Relaxed structures from a DFT study of GaMe3 adsorbed on Si(111), with one CH3 on each top Si atom

They can include metastable forms and reference structures, such as a clean host or a free molecule. Learned potentials proposed many of the starting structures, and made any amorphous part.

A slab (C12GaH45Si54), relaxed in r2SCAN+rVV10 with the first 27 atoms held:
112
Lattice="11.531 0 0 -5.7655 9.9862 0 0 0 32" pbc="T T F"
H 1.919 1.111 5
H 5.762 1.111 5
H 9.606 1.111 5
H -0.003 4.44 5
H 3.841 4.44 5
H 7.684 4.44 5
H -1.925 7.769 5
H 1.919 7.769 5
H 5.762 7.769 5
Si 1.922 1.11 6.495
Si 5.766 1.11 6.495
Si 9.609 1.11 6.495
Si 0 4.438 6.495
Si 3.844 4.438 6.495
Si 7.687 4.438 6.495
Si -1.922 7.767 6.495
Si 1.922 7.767 6.495
Si 5.766 7.767 6.495
Si 0 0 7.28
Si 3.844 0 7.28
Si 7.687 0 7.28
Si -1.922 3.329 7.28
Si 1.922 3.329 7.28
Si 5.766 3.329 7.28
Si -3.844 6.657 7.28
Si 0 6.657 7.28
Si 3.844 6.657 7.28
Si 0 0 9.628
Si 3.844 0 9.629
Si 7.686 0 9.628
Si -1.922 3.33 9.629
Si 1.921 3.329 9.629
Si 5.766 3.329 9.629
Si -3.844 6.659 9.629
Si -0.001 6.658 9.629
Si 3.843 6.658 9.629
Si 0 2.219 10.413
Si 3.844 2.22 10.414
Si 7.688 2.219 10.413
Si -1.922 5.548 10.415
Si 1.922 5.548 10.414
Si 5.766 5.548 10.414
Si -3.843 8.877 10.415
Si 0 8.876 10.415
Si 3.844 8.877 10.413
Si -0.001 2.219 12.762
Si 3.844 2.216 12.764
Si 7.688 2.218 12.762
Si -1.922 5.549 12.765
Si 1.919 5.549 12.764
Si 5.768 5.549 12.764
Si -3.842 8.876 12.765
Si -0.001 8.875 12.765
Si 3.844 8.877 12.762
Si 3.844 4.438 13.544
Si 1.92 1.109 13.555
Si 5.768 1.108 13.554
Si 9.61 1.109 13.555
Si -0.001 4.437 13.554
Si 7.689 4.436 13.555
Si -1.921 7.766 13.561
Si 1.923 7.768 13.554
Si 5.766 7.769 13.553
C 1.922 1.12 15.46
C 5.77 1.114 15.458
C 9.612 1.111 15.461
C 0.004 4.436 15.459
C 3.847 4.44 15.46
C 7.683 4.433 15.46
C -1.92 7.768 15.466
C 1.933 7.766 15.46
C 5.764 7.769 15.458
H 6.183 2.047 15.845
H 2.314 2.064 15.842
H 0.607 3.613 15.847
H 4.45 3.61 15.836
H 2.827 4.334 15.838
H 6.67 4.3 15.845
H 4.266 5.378 15.834
H 2.556 6.956 15.843
H 4.751 7.659 15.848
H 2.543 0.315 15.858
H 6.372 0.293 15.853
H 10.217 0.291 15.852
H 0.913 0.992 15.855
H 4.759 1.007 15.855
H 8.599 0.998 15.853
H 10.02 2.045 15.85
H 8.3 3.623 15.854
H -1.007 4.326 15.855
H 0.417 5.366 15.853
H 8.07 5.374 15.856
H 6.364 6.947 15.854
H -1.31 6.952 15.858
H -2.931 7.65 15.859
H 0.926 7.63 15.859
H -1.516 8.704 15.856
H 2.327 8.705 15.852
H 6.175 8.7 15.851
H 3.414 1.951 18.059
H 6.252 5.325 18.058
H 1.912 6.096 18.06
H 5.156 2.228 18.256
H 1.281 4.448 18.255
H 5.141 6.695 18.258
Ga 3.859 4.457 18.497
C 4.166 2.52 18.609
C 2.028 5.16 18.609
C 5.383 5.691 18.609
H 4.091 2.217 19.658
H 1.804 5.375 19.659
H 5.684 5.774 19.658

A slab (C12GaH45Si54), relaxed in r2SCAN+rVV10 with the first 27 atoms held:
112
Lattice="11.531 0 0 -5.7655 9.9862 0 0 0 32" pbc="T T F"
H 1.919 1.111 5
H 5.762 1.111 5
H 9.606 1.111 5
H -0.003 4.44 5
H 3.841 4.44 5
H 7.684 4.44 5
H -1.925 7.769 5
H 1.919 7.769 5
H 5.762 7.769 5
Si 1.922 1.11 6.495
Si 5.766 1.11 6.495
Si 9.609 1.11 6.495
Si 0 4.438 6.495
Si 3.844 4.438 6.495
Si 7.687 4.438 6.495
Si -1.922 7.767 6.495
Si 1.922 7.767 6.495
Si 5.766 7.767 6.495
Si 0 0 7.28
Si 3.844 0 7.28
Si 7.687 0 7.28
Si -1.922 3.329 7.28
Si 1.922 3.329 7.28
Si 5.766 3.329 7.28
Si -3.844 6.657 7.28
Si 0 6.657 7.28
Si 3.844 6.657 7.28
Si -0.001 0.001 9.629
Si 3.842 0.001 9.629
Si 7.685 0 9.629
Si 1.921 3.328 9.629
Si 5.765 3.329 9.629
Si 9.607 3.329 9.629
Si -3.845 6.657 9.629
Si -0.001 6.658 9.629
Si 3.842 6.657 9.629
Si -0.001 2.22 10.414
Si 3.844 2.22 10.415
Si 7.687 2.218 10.416
Si -1.922 5.548 10.414
Si 1.921 5.547 10.413
Si 5.765 5.548 10.414
Si -3.845 8.876 10.414
Si -0.002 8.877 10.415
Si 3.843 8.876 10.413
Si -0.002 2.219 12.763
Si 3.844 2.219 12.765
Si 7.685 2.216 12.766
Si -1.923 5.547 12.763
Si 1.919 5.546 12.762
Si 5.764 5.543 12.764
Si -3.843 8.877 12.764
Si -0.004 8.877 12.765
Si 3.838 8.877 12.764
Si 5.763 7.765 13.544
Si 1.921 1.111 13.553
Si 5.764 1.108 13.561
Si 9.609 1.108 13.558
Si -0.001 4.437 13.556
Si 3.841 4.438 13.557
Si 7.688 4.435 13.553
Si -1.924 7.764 13.558
Si 1.917 7.764 13.551
C 1.917 1.112 15.456
C 5.765 1.11 15.466
C 9.615 1.105 15.464
C 0 4.438 15.462
C 3.844 4.446 15.463
C 7.692 4.441 15.457
C -1.931 7.765 15.464
C 1.919 7.762 15.455
C 5.762 7.767 15.459
H 0.903 1 15.844
H 4.238 5.389 15.847
H 8.101 5.377 15.843
H 2.525 6.941 15.844
H 6.367 6.94 15.837
H 0.908 7.647 15.85
H 4.741 7.657 15.833
H 6.176 8.706 15.835
H 2.517 0.293 15.855
H 6.371 0.291 15.858
H 10.232 0.291 15.852
H 4.753 0.996 15.858
H 8.606 0.976 15.86
H 2.324 2.046 15.85
H 6.172 2.045 15.856
H 10.013 2.042 15.857
H 0.606 3.619 15.853
H 4.462 3.639 15.858
H 8.297 3.624 15.853
H -1.012 4.324 15.854
H 2.834 4.321 15.857
H 6.682 4.331 15.855
H 0.408 5.373 15.852
H -1.319 6.952 15.859
H -2.944 7.639 15.85
H -1.537 8.704 15.857
H 2.327 8.693 15.851
H 5.493 5.219 18.051
H -3.537 8.848 18.058
H 3.6 9.191 18.054
H 0.988 0.117 18.248
H 7.201 5.657 18.258
H 3.129 7.495 18.276
Ga 5.697 7.753 18.498
C 6.186 5.854 18.607
C 3.808 8.278 18.614
C -4.438 9.131 18.607
H 6.134 5.542 19.655
H 3.572 8.486 19.663
H -4.15 9.251 19.656

A slab (C12GaH45Si54), relaxed in r2SCAN+rVV10 with the first 27 atoms held:
112
Lattice="11.531 0 0 -5.7655 9.9862 0 0 0 32" pbc="T T F"
H 1.919 1.111 5
H 5.762 1.111 5
H 9.606 1.111 5
H -0.003 4.44 5
H 3.841 4.44 5
H 7.684 4.44 5
H -1.925 7.769 5
H 1.919 7.769 5
H 5.762 7.769 5
Si 1.922 1.11 6.495
Si 5.766 1.11 6.495
Si 9.609 1.11 6.495
Si 0 4.438 6.495
Si 3.844 4.438 6.495
Si 7.687 4.438 6.495
Si -1.922 7.767 6.495
Si 1.922 7.767 6.495
Si 5.766 7.767 6.495
Si 0 0 7.28
Si 3.844 0 7.28
Si 7.687 0 7.28
Si -1.922 3.329 7.28
Si 1.922 3.329 7.28
Si 5.766 3.329 7.28
Si -3.844 6.657 7.28
Si 0 6.657 7.28
Si 3.844 6.657 7.28
Si -0.001 0.001 9.629
Si 3.843 0.001 9.629
Si 7.686 0 9.629
Si -1.923 3.329 9.629
Si 1.922 3.329 9.629
Si 5.765 3.329 9.629
Si -3.844 6.657 9.629
Si 0 6.658 9.628
Si 3.843 6.657 9.629
Si 0 2.22 10.413
Si 3.844 2.22 10.415
Si 7.687 2.218 10.415
Si -1.921 5.548 10.413
Si 1.921 5.547 10.413
Si 5.765 5.548 10.414
Si -3.844 8.876 10.413
Si -0.001 8.877 10.415
Si 3.844 8.877 10.413
Si -0.001 2.219 12.762
Si 3.845 2.219 12.765
Si 7.686 2.216 12.765
Si -1.921 5.546 12.762
Si 1.92 5.546 12.762
Si 5.765 5.543 12.764
Si -3.841 8.878 12.763
Si -0.002 8.877 12.765
Si 3.84 8.877 12.763
Si 5.765 7.766 13.543
Si 1.922 1.111 13.553
Si 5.765 1.108 13.56
Si 9.611 1.109 13.556
Si 0 4.437 13.556
Si 3.842 4.438 13.556
Si 7.69 4.435 13.552
Si -1.922 7.764 13.556
Si 1.919 7.765 13.552
C 1.919 1.111 15.456
C 5.767 1.11 15.466
C 9.618 1.105 15.462
C 0.001 4.438 15.462
C 3.845 4.446 15.462
C 7.693 4.441 15.456
C -1.927 7.763 15.462
C 1.923 7.763 15.456
C 5.767 7.767 15.459
H 10.237 0.293 15.847
H 0.905 0.999 15.845
H 4.238 5.389 15.846
H 8.103 5.376 15.842
H 2.528 6.941 15.844
H 6.372 6.939 15.834
H -2.94 7.633 15.848
H 4.747 7.657 15.835
H 6.182 8.705 15.834
H 2.519 0.291 15.854
H 6.374 0.291 15.857
H 4.755 0.994 15.858
H 8.61 0.973 15.859
H 2.326 2.044 15.851
H 6.174 2.044 15.856
H 10.014 2.043 15.855
H 0.606 3.618 15.852
H 4.465 3.64 15.858
H 8.297 3.623 15.852
H -1.011 4.325 15.853
H 2.835 4.319 15.856
H 6.683 4.332 15.854
H 0.41 5.372 15.851
H -1.313 6.952 15.856
H 0.913 7.65 15.852
H -1.537 8.703 15.856
H 2.334 8.693 15.852
H 5.472 5.231 18.045
H 3.721 9.27 18.042
H -3.433 8.768 18.05
H 1.142 0.082 18.258
H 7.193 5.609 18.259
H 3.189 7.591 18.26
Ga 5.764 7.756 18.492
C 6.185 5.841 18.603
C 3.895 8.349 18.602
C -4.32 9.079 18.605
H 3.661 8.565 19.65
H 6.117 5.532 19.651
H -4.022 9.178 19.654
